Relaxed surfaces of TaPt2 (Cmcm)

Miller indices refer to the conventional cell with roughly a = 8.4 Å, b = 4.8 Å, c = 4.7 Å. A slab's termination, or an adsorbate's site, needn't be the most stable one. Unless it was free, the lattice is the bulk crystal's, which may come from another functional.

A (001) slab (12 Pt and 6 Ta atoms), relaxed in r2SCAN:
18
Lattice="4.8085 0 0 2.4043 4.2163 0 0 0 26.8236" pbc="T T F"
Ta 3.614 0 7.535
Pt 1.215 1.358 7.497
Pt 3.619 2.858 7.497
Ta 1.114 0 9.803
Pt 3.477 1.353 9.838
Pt 5.881 2.863 9.838
Ta 3.683 0 12.225
Pt 1.326 1.367 12.214
Pt 3.73 2.849 12.214
Ta 1.125 0 14.598
Pt 3.482 1.367 14.61
Pt 5.887 2.849 14.61
Ta 3.695 0 17.021
Pt 1.332 1.353 16.986
Pt 3.736 2.863 16.986
Ta 1.194 0 19.288
Pt 3.593 1.358 19.326
Pt 5.998 2.858 19.326

A (311) slab (20 Pt and 10 Ta atoms), relaxed in r2SCAN:
30
Lattice="6.7727 0 0 1.6517 6.6013 0 0 0 23.7366" pbc="T T F"
Pt 3.192 4.592 7.438
Pt 6.858 4.534 7.464
Pt 3.455 0.32 7.606
Pt 6.679 0.37 7.571
Ta 5.001 2.624 7.65
Ta 1.682 2.498 7.765
Pt 4.989 4.442 9.593
Ta 3.281 6.544 9.639
Pt 6.628 2.153 9.695
Ta 6.758 6.489 9.702
Pt 3.44 2.049 9.783
Pt 1.681 4.267 9.804
Pt 4.953 6.128 11.748
Pt 1.591 1.761 11.885
Ta 3.393 3.877 11.881
Ta 6.683 3.939 11.856
Pt 1.713 6.055 11.851
Pt 5.123 1.688 11.989
Pt 1.622 3.55 13.933
Ta 3.319 1.328 14.035
Pt 3.448 5.664 14.042
Pt 6.636 5.768 13.953
Ta 6.795 1.273 14.098
Pt 5.088 3.374 14.143
Ta 1.622 5.319 15.971
Pt 4.97 0.896 16.131
Ta 5.075 5.193 16.086
Pt 1.745 0.845 16.166
Pt 6.885 3.225 16.298
Pt 3.218 3.283 16.272

A (100) slab (16 Pt and 8 Ta atoms), relaxed in r2SCAN:
24
Lattice="4.7694 0 0 0 4.8085 0 0 0 30.2815" pbc="T T F"
Pt 3.577 1.283 7.495
Pt 1.192 3.526 7.495
Ta 1.192 1.156 8.835
Ta 3.577 3.652 8.835
Pt 3.577 1.307 10.212
Pt 1.192 3.502 10.212
Pt 1.192 1.095 11.655
Pt 3.577 3.714 11.655
Ta 3.577 1.275 13.033
Ta 1.192 3.533 13.033
Pt 1.192 1.077 14.395
Pt 3.577 3.731 14.395
Pt 3.577 1.327 15.886
Pt 1.192 3.482 15.886
Ta 1.192 1.129 17.248
Ta 3.577 3.68 17.248
Pt 3.577 1.31 18.626
Pt 1.192 3.499 18.626
Pt 1.192 1.097 20.069
Pt 3.577 3.711 20.069
Ta 3.577 1.248 21.447
Ta 1.192 3.56 21.447
Pt 1.192 1.121 22.787
Pt 3.577 3.687 22.787

A (312) slab (28 Pt and 14 Ta atoms), relaxed in r2SCAN:
42
Lattice="6.8048 0 0 0.064 8.3545 0 0 0 26.1015" pbc="T T F"
Pt 2.524 2.496 7.557
Pt 2.37 7.992 7.692
Ta 2.322 5.146 7.768
Pt 4.775 0.653 8.271
Pt 4.703 6.026 8.442
Ta 4.759 3.201 8.592
Pt 0.503 3.677 9.033
Ta 0.45 0.972 9.08
Pt 0.544 6.49 9.08
Ta 3.014 7.429 10.086
Pt 3.033 4.675 10.184
Pt 3.093 1.861 10.277
Pt 5.577 7.933 10.73
Ta 5.677 5.209 10.881
Pt 5.763 2.443 10.962
Pt 1.193 0.463 11.673
Ta 1.361 3.188 11.836
Pt 1.289 6.039 11.828
Pt 3.985 6.603 12.524
Ta 3.909 0.989 12.652
Pt 3.914 3.753 12.658
Pt 6.417 4.627 13.444
Ta 6.422 7.392 13.45
Pt 6.345 1.777 13.578
Pt 2.237 2.341 14.273
Ta 2.165 5.192 14.266
Pt 2.333 7.917 14.429
Pt 4.568 5.937 15.14
Ta 4.654 3.171 15.22
Pt 4.754 0.447 15.372
Pt 0.433 6.519 15.825
Pt 0.493 3.705 15.918
Ta 0.512 0.951 16.015
Pt 2.982 1.891 17.022
Ta 3.076 7.408 17.021
Pt 3.023 4.703 17.069
Ta 5.572 5.179 17.509
Pt 5.628 2.354 17.66
Pt 5.555 7.728 17.831
Ta 1.204 3.234 18.333
Pt 1.156 0.388 18.41
Pt 1.002 5.884 18.545

A (421) slab (28 Pt and 14 Ta atoms), relaxed in r2SCAN:
42
Lattice="6.8048 0 0 1.818 9.4469 0 0 0 25.2968" pbc="T T F"
Pt 3.813 7.319 7.765
Pt 1.876 5.379 7.859
Ta 6.345 6.388 8.085
Pt 4.702 4.226 8.389
Ta 7.37 3.297 8.643
Pt 2.905 2.084 8.769
Pt 5.65 1.305 8.968
Pt 5.7 8.687 9.245
Ta 1.33 0.066 9.339
Pt 8.155 7.487 9.7
Ta 3.89 6.313 10.043
Pt 6.439 5.218 10.337
Pt 2.241 4.205 10.528
Ta 4.738 3.058 10.802
Pt 0.459 2.069 11.047
Pt 3.039 0.933 11.349
Ta 7.379 9.376 11.448
Pt 3.056 8.267 11.724
Pt 5.678 7.318 11.952
Ta 1.366 6.157 12.275
Pt 3.935 5.122 12.455
Pt 6.451 4.031 12.842
Ta 2.215 2.996 13.021
Pt 4.708 1.835 13.345
Pt 0.525 0.887 13.573
Ta 4.825 9.225 13.849
Pt 7.347 8.221 13.948
Pt 3.122 7.085 14.25
Ta 5.648 6.096 14.495
Pt 1.34 4.949 14.769
Pt 3.947 3.936 14.96
Ta 6.496 2.841 15.253
Pt 2.231 1.666 15.597
Ta 2.251 9.088 15.958
Pt 4.686 0.467 16.052
Pt 4.736 7.849 16.329
Pt 7.481 7.07 16.528
Ta 3.015 5.857 16.654
Pt 5.684 4.927 16.908
Ta 4.041 2.766 17.212
Pt 1.705 3.775 17.438
Pt 6.573 1.835 17.532

A (511) slab (28 Pt and 14 Ta atoms), relaxed in r2SCAN:
42
Lattice="6.7727 0 0 -1.7623 9.4575 0 0 0 24.9815" pbc="T T F"
Pt 1.58 2.441 7.551
Pt 5.13 2.407 7.594
Ta -0.049 4.579 8.127
Ta 3.377 4.434 8.211
Pt 1.802 6.52 8.343
Pt 4.89 6.554 8.327
Pt 0.021 8.808 8.982
Pt 3.288 8.89 8.954
Ta 0.025 1.487 9.534
Ta 3.347 1.526 9.495
Pt 1.572 3.676 10.029
Pt 5.148 3.593 10.081
Pt -0.065 5.978 10.38
Pt 3.379 5.749 10.567
Ta 1.693 7.947 10.928
Ta 4.983 7.998 10.885
Pt 5.023 0.689 11.428
Pt 1.743 0.544 11.478
Pt 3.296 2.78 12.029
Pt 0.05 2.721 12.118
Ta 1.623 4.944 12.484
Ta 5.094 4.878 12.498
Pt -0.106 7.101 12.863
Pt 3.421 7.041 12.953
Pt 4.974 9.277 13.504
Pt 1.695 9.132 13.554
Ta 1.735 1.824 14.096
Ta 5.025 1.875 14.053
Pt 3.338 4.072 14.414
Pt 0.01 3.844 14.601
Pt 1.569 6.228 14.901
Pt 5.145 6.146 14.952
Ta -0.08 8.335 15.447
Ta 3.371 8.295 15.486
Pt 3.429 0.932 16.028
Pt -0.076 1.014 16
Pt 4.916 3.302 16.638
Pt 1.828 3.268 16.654
Ta 3.341 5.387 16.77
Ta -0.006 5.243 16.855
Pt 1.587 7.415 17.388
Pt 5.137 7.38 17.43

A (110) slab (16 Pt and 8 Ta atoms), relaxed in r2SCAN:
24
Lattice="4.7694 0 0 0 4.8536 0 0 0 30.632" pbc="T T F"
Pt 3.577 4.31 7.579
Ta 1.192 3.014 8.089
Pt 3.577 1.918 8.773
Pt 1.192 0.53 9.206
Ta 3.577 4.293 10.143
Pt 1.192 3.018 10.665
Pt 3.577 1.822 11.601
Ta 1.192 0.56 12.142
Pt 3.577 4.311 12.965
Pt 1.192 2.919 13.484
Ta 3.577 1.825 14.331
Pt 1.192 0.54 14.836
Pt 3.577 4.224 15.796
Ta 1.192 2.939 16.301
Pt 3.577 1.845 17.148
Pt 1.192 0.453 17.667
Ta 3.577 4.204 18.49
Pt 1.192 2.942 19.031
Pt 3.577 1.745 19.967
Ta 1.192 0.471 20.489
Pt 3.577 4.234 21.426
Pt 1.192 2.846 21.859
Ta 3.577 1.75 22.543
Pt 1.192 0.454 23.053

A (710) slab (36 Pt and 18 Ta atoms), relaxed in r2SCAN:
54
Lattice="4.7694 0 0 0 17.3499 0 0 0 26.2472" pbc="T T F"
Pt 3.577 14.325 7.543
Pt 1.192 16.457 8.066
Ta 3.577 11.726 8.407
Pt 3.577 1.581 8.695
Ta 1.192 13.844 8.803
Pt 3.577 9.116 9.026
Pt 1.192 3.685 9.187
Pt 1.192 11.032 9.17
Ta 3.577 16.28 9.407
Pt 3.577 6.251 9.775
Ta 1.192 1.131 9.953
Pt 3.577 13.664 10.191
Pt 1.192 8.332 10.274
Ta 3.577 3.547 10.547
Pt 1.192 15.712 10.688
Pt 3.577 10.997 10.963
Ta 1.192 5.744 11.063
Pt 3.577 0.933 11.346
Pt 1.192 12.946 11.414
Ta 3.577 8.209 11.586
Pt 1.192 3.049 11.846
Ta 1.192 10.358 12.202
Pt 3.577 15.61 12.156
Pt 3.577 5.594 12.444
Pt 1.192 0.369 12.664
Pt 1.192 7.696 12.946
Ta 3.577 12.917 12.862
Pt 3.577 2.94 13.301
Ta 1.192 15.069 13.385
Pt 3.577 10.268 13.584
Pt 1.192 5.042 13.803
Ta 3.577 0.279 14.045
Pt 1.192 12.376 14.091
Pt 3.577 7.588 14.401
Ta 1.192 2.428 14.661
Pt 3.577 15.041 14.833
Pt 1.192 9.703 14.901
Ta 3.577 4.892 15.184
Pt 1.192 16.989 15.284
Pt 3.577 12.275 15.559
Ta 1.192 7.089 15.7
Pt 3.577 2.304 15.973
Pt 1.192 14.322 16.056
Ta 3.577 9.505 16.294
Pt 1.192 4.385 16.472
Ta 1.192 11.706 16.841
Pt 3.577 6.952 17.06
Pt 3.577 16.954 17.077
Pt 1.192 1.52 17.221
Ta 3.577 14.142 17.444
Pt 1.192 9.056 17.552
Ta 1.192 16.26 17.841
Pt 3.577 11.529 18.181
Pt 1.192 13.662 18.704

A (113) slab (28 Pt and 14 Ta atoms), relaxed in r2SCAN:
42
Lattice="4.8536 0 0 2.2921 13.4083 0 0 0 24.9053" pbc="T T F"
Pt 3.904 2.883 7.548
Pt 2.616 9.562 7.541
Ta 1.799 1.569 8.206
Ta 5.37 8.254 8.198
Pt 4.239 0.331 8.569
Pt 2.96 7.016 8.576
Pt 5.355 5.764 9.002
Pt 4.073 12.497 9.011
Ta 6.598 11.175 9.349
Ta 3.024 4.458 9.375
Pt 0.696 3.143 9.898
Pt 4.281 9.866 9.858
Pt 3.013 1.857 10.611
Pt 1.729 8.57 10.59
Ta 0.581 0.502 10.989
Ta 4.16 7.214 10.981
Pt 1.785 5.916 11.5
Pt 5.361 12.612 11.515
Pt 4.137 4.614 11.818
Pt 2.855 11.286 11.792
Ta 5.356 10.051 12.447
Ta 1.79 3.357 12.458
Pt 4.291 2.122 13.113
Pt 3.009 8.794 13.087
Pt 1.784 0.797 13.391
Pt 5.361 7.492 13.406
Ta 2.985 6.195 13.924
Ta 6.565 12.906 13.917
Pt 5.417 4.838 14.315
Pt 4.133 11.551 14.295
Pt 2.865 3.542 15.047
Pt 6.45 10.266 15.008
Ta 4.121 8.95 15.53
Ta 0.548 2.234 15.556
Pt 3.073 0.911 15.894
Pt 1.79 7.644 15.903
Pt 4.186 6.392 16.329
Pt 2.907 13.077 16.336
Ta 1.776 5.154 16.707
Ta 5.347 11.839 16.7
Pt 4.529 3.846 17.365
Pt 3.242 10.525 17.358

A (621) slab (36 Pt and 18 Ta atoms), relaxed in r2SCAN:
54
Lattice="8.3547 0 0 4.1513 9.8427 0 0 0 24.8246" pbc="T T F"
Pt 2.278 0.684 7.568
Pt 7.718 0.725 7.609
Ta 5.013 0.719 7.731
Pt 10.002 8.141 7.912
Pt 4.53 8.044 8.019
Ta 7.29 7.971 8.141
Pt 7.701 5.336 8.543
Pt 5.855 2.941 8.738
Pt 2.276 5.352 8.68
Ta 5.111 5.466 8.771
Pt 8.842 2.808 9.09
Ta 3.169 2.819 9.196
Ta 0.894 0.203 9.8
Pt 3.634 0.126 9.904
Pt 6.421 0.292 9.936
Pt 8.737 7.309 10.259
Ta 11.454 7.435 10.26
Pt 5.927 7.466 10.341
Ta 9.276 4.754 10.943
Pt 6.497 4.712 11.002
Pt 3.676 4.834 11.005
Pt 1.823 2.208 11.438
Pt 4.662 2.241 11.436
Ta 7.378 2.195 11.533
Pt 12.028 9.388 12.097
Ta 9.263 9.42 12.177
Pt 6.475 9.396 12.278
Pt 10.13 6.864 12.547
Ta 7.342 6.839 12.648
Pt 4.577 6.871 12.727
Ta 5.075 4.222 13.292
Pt 2.276 4.209 13.386
Pt 7.792 4.176 13.388
Pt 8.778 1.583 13.82
Pt 5.957 1.705 13.823
Ta 3.178 1.663 13.881
Pt 10.678 8.794 14.483
Ta 5.151 8.825 14.565
Pt 7.868 8.951 14.565
Pt 6.033 6.125 14.888
Pt 8.82 6.291 14.92
Ta 3.205 6.214 15.024
Ta 9.284 3.598 15.628
Pt 3.612 3.609 15.735
Ta 7.343 0.951 16.054
Pt 1.824 1.065 16.145
Pt 6.599 3.476 16.086
Pt 4.752 1.081 16.281
Ta 9.315 8.288 16.683
Pt 3.721 8.216 16.806
Pt 6.603 8.119 16.912
Ta 7.441 5.698 17.094
Pt 4.736 5.692 17.216
Pt 10.176 5.733 17.257
